Relaxed structures: P63/mmc RhTe(10-11) on Pc Ag2ZnSiS4(010)

4 cells of RhTe(10-11) on 2 of Ag2ZnSiS4(010), with [1-210] along [101]; the film is strained by −1.8% and −4.0% in the plane and +4.7% along its normal. The learned potential PET-MAD placed the film on the substrate, for up to three pairs of terminations. DFT then relaxed up to 6 Å on each side of the interface, with the rest of the substrate held and the rest of the film rigid, and the same atoms of each slab alone.

The interface (24 Ag, 32 Rh, 48 S, 12 Si, 32 Te and 12 Zn atoms), relaxed in r2SCAN+rVV10:
160
Lattice="-0.0649 7.8577 0 -12.8041 0 0 0 0 43.2" pbc="T T F"
S -9.111 6.219 6.526
S -2.709 6.219 6.526
S -8.763 1.838 6.85
S -2.361 1.838 6.85
Ag -6.874 5.83 7.405
Ag -0.472 5.83 7.405
S -11.722 0.064 7.453
S -5.319 0.064 7.453
Zn -6.648 1.883 7.59
Zn -0.246 1.883 7.59
Si -9.566 0.031 7.665
Si -3.163 0.031 7.665
Ag -9.454 4.118 7.879
Ag -3.052 4.118 7.879
S -12.057 3.829 8.223
S -5.655 3.829 8.223
S -9.016 7.838 9.752
Ag -6.467 7.834 9.806
S -2.614 7.838 9.752
Ag -0.065 7.834 9.806
Si -12.796 3.986 10.229
Si -6.394 3.986 10.229
S -8.525 4.074 10.298
S -2.123 4.074 10.298
Zn -9.613 5.993 11.004
Zn -3.211 5.993 11.004
Ag -9.718 1.981 11.063
Ag -3.316 1.981 11.063
S -11.953 5.757 11.053
S -5.551 5.757 11.053
S -12.208 2.172 11.198
S -5.806 2.172 11.198
S -9.026 6.128 13.275
S -2.624 6.128 13.275
S -8.75 1.79 13.432
S -2.348 1.79 13.432
Zn -6.426 2.027 13.448
Zn -0.024 2.027 13.448
Ag -6.543 5.905 13.409
Ag -0.141 5.905 13.409
S -11.713 0.139 14.2
S -5.311 0.139 14.2
Si -9.587 0.037 14.3
Si -3.185 0.037 14.3
Ag -9.635 3.929 14.504
Ag -3.233 3.929 14.504
S -12.156 3.872 14.675
S -5.754 3.872 14.675
S -8.988 7.801 16.326
S -2.586 7.801 16.326
Ag -6.402 0 16.498
Ag 0 0 16.498
Si -12.821 3.966 16.702
Si -6.419 3.966 16.702
S -8.544 4.068 16.801
S -2.143 4.068 16.801
Ag -9.712 1.976 17.592
Ag -3.31 1.976 17.592
S -11.983 5.719 17.569
S -5.581 5.719 17.569
Zn -9.659 5.955 17.553
Zn -3.257 5.955 17.553
S -12.194 2.199 17.726
S -5.792 2.199 17.726
S -9.105 6.113 19.837
S -2.691 6.186 19.846
Zn -6.495 2.015 19.941
Ag -6.641 6.062 19.851
Ag -0.232 6.065 19.868
S -8.809 1.743 20.047
S -2.378 1.828 19.968
Zn -0.053 2.05 19.954
S -5.362 0.182 20.73
S -11.768 0.185 20.786
Si -3.233 0.103 20.89
Si -9.708 7.847 20.943
S -5.844 3.945 20.981
Ag -3.327 3.947 20.991
S -12.191 3.978 21.015
Ag -9.66 3.923 21.066
Ag -6.551 0.011 23.012
S -2.656 0.149 22.951
Si -12.832 3.923 23.035
Si -6.379 3.97 23.035
S -9.113 7.585 22.99
Ag -0.22 7.697 23.007
S -2.137 4.235 23.216
S -8.501 3.881 23.347
S -5.503 5.739 23.831
S -12.139 2.134 23.939
S -5.599 2.202 23.941
S -11.944 5.62 24.028
Ag -9.478 1.712 24.543
Zn -2.769 6.207 24.509
Ag -3.072 2.371 24.574
Zn -9.519 5.636 24.551
Rh -7.037 5.049 25.497
Rh -6.882 1.247 25.632
Rh -0.561 3.016 25.721
Rh -0.476 6.611 25.685
Te -4.543 0.918 26.795
Te -10.993 3.105 26.907
Te -4.666 4.843 26.878
Te -10.988 7.054 26.879
Te -1.053 0.906 27.123
Rh -2.921 6.775 27.076
Te -7.476 7.042 27.141
Rh -9.253 5.131 27.155
Rh -9.216 1.143 27.312
Rh -2.851 2.834 27.344
Te -7.536 3.114 27.256
Te -1.183 4.878 27.464
Rh -5.324 6.904 28.647
Rh -11.706 1.077 28.678
Rh -5.336 3.006 28.673
Rh -11.672 5.034 28.683
Te -9.214 4.965 29.948
Te -2.876 6.958 29.943
Te -9.202 1.025 29.971
Te -2.845 2.975 29.991
Te -5.731 1.021 30.429
Te -12.15 3.022 30.451
Te -5.767 4.96 30.451
Rh -1.072 4.96 30.505
Te -12.188 6.96 30.456
Rh -1.018 1.051 30.576
Rh -7.434 2.976 30.577
Rh -7.462 6.923 30.576
Rh -3.503 1.045 31.776
Rh -9.921 3.009 31.776
Rh -3.536 4.974 31.776
Rh -9.954 6.938 31.776
Te -1.046 1.042 33.22
Te -7.464 3.006 33.22
Te -1.078 4.971 33.22
Te -7.497 6.935 33.22
Te -10.319 1.044 33.46
Te -3.933 3.008 33.46
Te -10.351 4.973 33.46
Te -3.965 6.937 33.46
Rh -5.599 1.039 33.912
Rh -12.017 3.004 33.912
Rh -5.631 4.968 33.912
Rh -12.05 6.933 33.912
Rh -8.202 1.039 34.957
Rh -1.816 3.004 34.957
Rh -8.234 4.968 34.957
Rh -1.848 6.932 34.957
Rh -10.81 1.038 35.971
Rh -4.424 3.002 35.971
Rh -10.842 4.966 35.971
Rh -4.457 6.931 35.971
Te -6.051 1.027 36.543
Te -12.47 2.991 36.543
Te -6.084 4.956 36.543
Te -12.502 6.92 36.543
Te -2.701 1.041 36.672
Te -9.119 3.006 36.672
Te -2.733 4.97 36.672
Te -9.152 6.934 36.672

The strained slab of P63/mmc RhTe(10-11) alone (32 Rh and 32 Te atoms), relaxed in r2SCAN+rVV10:
64
Lattice="-0.0649 7.8577 0 -12.8041 0 0 0 0 24" pbc="T T F"
Rh -6.984 1.148 6.547
Rh -0.577 3.14 6.575
Rh -6.993 4.882 6.566
Rh -0.628 6.812 6.557
Te -4.636 1.043 7.496
Te -11.019 3.011 7.493
Te -4.628 4.946 7.486
Te -11.079 6.907 7.491
Te -1.139 1.04 7.89
Te -7.6 6.944 7.918
Te -7.628 3.006 8.117
Rh -9.321 1.013 8.158
Rh -2.92 2.968 8.168
Rh -9.335 4.986 8.173
Te -1.255 4.977 8.151
Rh -2.971 6.956 8.161
Rh -11.8 1.048 9.361
Rh -5.383 3.017 9.388
Rh -11.798 4.984 9.391
Rh -5.448 6.955 9.365
Te -9.315 1.024 10.749
Te -2.907 2.983 10.762
Te -9.322 4.979 10.766
Te -2.963 6.948 10.752
Te -5.802 1.043 11.157
Te -12.215 3.003 11.155
Te -5.83 4.979 11.158
Te -12.252 6.943 11.156
Rh -1.082 1.034 11.314
Rh -7.508 3.001 11.286
Rh -1.124 4.961 11.279
Rh -7.532 6.927 11.314
Rh -3.586 1.045 12.529
Rh -10.004 3.01 12.529
Rh -3.618 4.974 12.529
Rh -10.037 6.939 12.529
Te -1.129 1.042 13.973
Te -7.547 3.007 13.973
Te -1.161 4.971 13.973
Te -7.58 6.935 13.973
Te -10.402 1.044 14.213
Te -4.016 3.009 14.213
Te -10.434 4.973 14.213
Te -4.048 6.938 14.213
Rh -5.682 1.04 14.665
Rh -12.1 3.004 14.665
Rh -5.714 4.969 14.665
Rh -12.133 6.933 14.665
Rh -8.285 1.04 15.71
Rh -1.899 3.004 15.71
Rh -8.317 4.968 15.71
Rh -1.931 6.933 15.71
Rh -10.893 1.038 16.725
Rh -4.507 3.002 16.725
Rh -10.925 4.967 16.725
Rh -4.54 6.931 16.725
Te -6.134 1.027 17.296
Te -12.552 2.992 17.296
Te -6.167 4.956 17.296
Te -12.585 6.921 17.296
Te -2.784 1.042 17.426
Te -9.202 3.006 17.426
Te -2.816 4.971 17.426
Te -9.234 6.935 17.426

The interface (24 Ag, 32 Rh, 48 S, 12 Si, 32 Te and 12 Zn atoms), relaxed in r2SCAN+rVV10:
160
Lattice="-0.0649 7.8577 0 -12.8041 0 0 0 0 44.8" pbc="T T F"
S -9.111 6.219 7.042
S -2.709 6.219 7.042
S -8.763 1.838 7.366
S -2.361 1.838 7.366
Ag -6.874 5.83 7.921
Ag -0.472 5.83 7.921
S -11.722 0.064 7.969
S -5.319 0.064 7.969
Zn -6.648 1.883 8.107
Zn -0.246 1.883 8.107
Si -9.566 0.031 8.181
Si -3.163 0.031 8.181
Ag -9.454 4.118 8.395
Ag -3.052 4.118 8.395
S -12.057 3.829 8.739
S -5.655 3.829 8.739
S -9.016 7.838 10.268
Ag -6.467 7.834 10.323
S -2.614 7.838 10.268
Ag -0.065 7.834 10.323
Si -12.796 3.986 10.745
Si -6.394 3.986 10.745
S -8.525 4.074 10.814
S -2.123 4.074 10.814
Zn -9.613 5.993 11.52
Zn -3.211 5.993 11.52
Ag -9.718 1.981 11.579
Ag -3.316 1.981 11.579
S -11.953 5.757 11.57
S -5.551 5.757 11.57
S -12.208 2.172 11.715
S -5.806 2.172 11.715
S -9.026 6.128 13.792
S -2.624 6.128 13.792
S -8.75 1.79 13.948
S -2.348 1.79 13.948
Ag -6.543 5.905 13.925
Ag -0.141 5.905 13.925
Zn -6.426 2.027 13.964
Zn -0.024 2.027 13.964
S -11.713 0.139 14.716
S -5.311 0.139 14.716
Si -9.587 0.037 14.816
Si -3.185 0.037 14.816
Ag -9.635 3.929 15.02
Ag -3.233 3.929 15.02
S -12.156 3.872 15.192
S -5.754 3.872 15.192
S -8.988 7.801 16.842
S -2.586 7.801 16.842
Ag -6.402 0 17.014
Ag 0 0 17.014
Si -12.821 3.966 17.218
Si -6.419 3.966 17.218
S -8.544 4.068 17.317
S -2.143 4.068 17.317
Ag -9.712 1.976 18.108
Ag -3.31 1.976 18.108
S -11.983 5.719 18.086
S -5.581 5.719 18.086
Zn -9.659 5.955 18.07
Zn -3.257 5.955 18.07
S -12.194 2.199 18.242
S -5.792 2.199 18.242
S -2.592 6.092 20.301
S -9.025 6.222 20.307
S -8.74 1.85 20.445
Ag -0.096 6.054 20.44
S -2.348 1.69 20.485
Zn -6.407 1.994 20.504
Zn -0.036 2.03 20.484
Ag -6.555 5.79 20.492
S -5.32 0.072 21.219
Si -9.604 0.126 21.342
Ag -3.246 3.888 21.339
S -11.734 0.222 21.393
Ag -9.662 3.993 21.413
Si -3.26 7.81 21.385
S -12.166 3.926 21.615
S -5.727 3.8 21.793
S -8.866 0.076 23.349
S -2.658 7.67 23.438
Ag -6.415 7.452 23.489
S -2.157 3.967 23.639
Si -12.816 4.157 23.634
S -8.56 4.179 23.694
Ag -0.081 0.392 23.81
Si -6.458 3.766 23.809
S -11.993 5.954 24.413
Zn -9.656 6.076 24.537
Ag -9.775 2.096 24.563
S -5.891 1.898 24.72
Ag -3.354 1.969 24.672
Zn -3.241 5.715 24.66
S -12.205 2.575 24.905
S -5.615 5.465 24.858
Te -8.277 7.131 26.85
Te -1.807 1.211 27.003
Te -8.288 3.243 26.994
Te -1.853 5.258 27.014
Rh -6.441 1.387 27.072
Rh -12.794 3.132 27.246
Rh -6.433 5.238 27.178
Te -11.094 1.184 27.576
Te -11.184 5.169 27.615
Rh -12.837 7.137 27.554
Te -4.858 7.274 27.626
Te -4.802 3.283 27.672
Rh -8.759 1.257 28.756
Rh -2.421 3.236 28.753
Rh -8.813 5.194 28.757
Rh -2.52 7.189 28.809
Te -0.093 3.219 29.994
Te -6.519 1.283 30.076
Te -6.547 5.218 30.055
Te -0.195 7.157 30.144
Rh -11.156 1.237 30.291
Rh -4.801 3.256 30.314
Rh -11.195 5.189 30.296
Rh -4.847 7.2 30.313
Te -9.396 3.225 30.549
Te -2.996 1.308 30.583
Te -3.04 5.207 30.589
Te -9.446 7.156 30.585
Rh -0.676 1.308 31.863
Rh -7.112 3.251 31.864
Rh -0.712 5.175 31.864
Rh -7.136 7.181 31.887
Te -11.183 1.276 33.147
Te -4.797 3.24 33.147
Te -11.215 5.205 33.147
Te -4.829 7.169 33.147
Rh -3.036 1.281 33.401
Rh -9.454 3.245 33.401
Rh -3.069 5.21 33.401
Rh -9.487 7.174 33.401
Te -7.669 1.285 33.64
Te -1.283 3.249 33.64
Te -7.702 5.213 33.64
Te -1.316 7.178 33.64
Rh -5.366 1.273 34.966
Rh -11.784 3.238 34.966
Rh -5.398 5.202 34.966
Rh -11.816 7.167 34.966
Rh -7.725 1.283 36.316
Te -3.083 1.276 36.263
Te -9.501 3.24 36.263
Rh -1.339 3.248 36.316
Rh -7.758 5.212 36.316
Te -3.116 5.205 36.263
Te -9.534 7.169 36.263
Rh -1.372 7.177 36.316
Te -12.467 1.289 36.864
Te -6.081 3.254 36.864
Te -12.499 5.218 36.864
Te -6.114 7.183 36.864
Rh -10.105 1.273 37.725
Rh -3.719 3.238 37.725
Rh -10.137 5.202 37.725
Rh -3.751 7.167 37.725

The strained slab of P63/mmc RhTe(10-11) alone (32 Rh and 32 Te atoms), relaxed in r2SCAN+rVV10:
64
Lattice="-0.0649 7.8577 0 -12.8041 0 0 0 0 24" pbc="T T F"
Te -1.509 1.298 6.646
Te -7.927 3.262 6.646
Te -1.541 5.226 6.646
Te -7.959 7.191 6.646
Te -10.964 1.31 6.789
Te -4.579 3.275 6.789
Te -10.997 5.239 6.789
Te -4.611 7.204 6.789
Rh -6.208 1.302 7.349
Rh -12.626 3.266 7.349
Rh -6.241 5.23 7.35
Rh -12.659 7.195 7.35
Rh -8.807 1.3 8.343
Rh -2.421 3.264 8.343
Rh -8.84 5.228 8.343
Rh -2.454 7.193 8.343
Rh -11.338 1.303 9.489
Rh -4.952 3.267 9.489
Rh -11.371 5.232 9.49
Rh -4.985 7.196 9.49
Te -6.661 1.295 9.837
Te -0.275 3.26 9.837
Te -6.694 5.224 9.838
Te -0.308 7.189 9.838
Te -3.162 1.301 10.115
Te -9.58 3.265 10.116
Te -3.194 5.23 10.115
Te -9.613 7.194 10.116
Rh -0.737 1.293 11.502
Rh -7.155 3.257 11.502
Rh -0.769 5.222 11.502
Rh -7.188 7.186 11.502
Te -11.244 1.29 12.815
Te -4.858 3.254 12.815
Te -11.276 5.218 12.815
Te -4.89 7.183 12.815
Rh -3.097 1.295 13.069
Rh -9.516 3.259 13.069
Rh -3.13 5.223 13.069
Rh -9.548 7.188 13.069
Te -7.731 1.298 13.309
Te -1.345 3.263 13.309
Te -7.763 5.227 13.309
Te -1.377 7.192 13.309
Rh -5.427 1.287 14.634
Rh -11.845 3.251 14.634
Rh -5.459 5.216 14.634
Rh -11.877 7.18 14.634
Te -3.144 1.289 15.931
Te -9.563 3.254 15.931
Te -3.177 5.218 15.931
Te -9.595 7.183 15.931
Rh -7.786 1.297 15.984
Rh -1.401 3.261 15.984
Rh -7.819 5.226 15.984
Rh -1.433 7.19 15.984
Te -12.528 1.303 16.532
Te -6.142 3.267 16.532
Te -12.561 5.232 16.532
Te -6.175 7.196 16.532
Rh -10.166 1.287 17.393
Rh -3.78 3.252 17.393
Rh -10.198 5.216 17.393
Rh -3.813 7.18 17.393
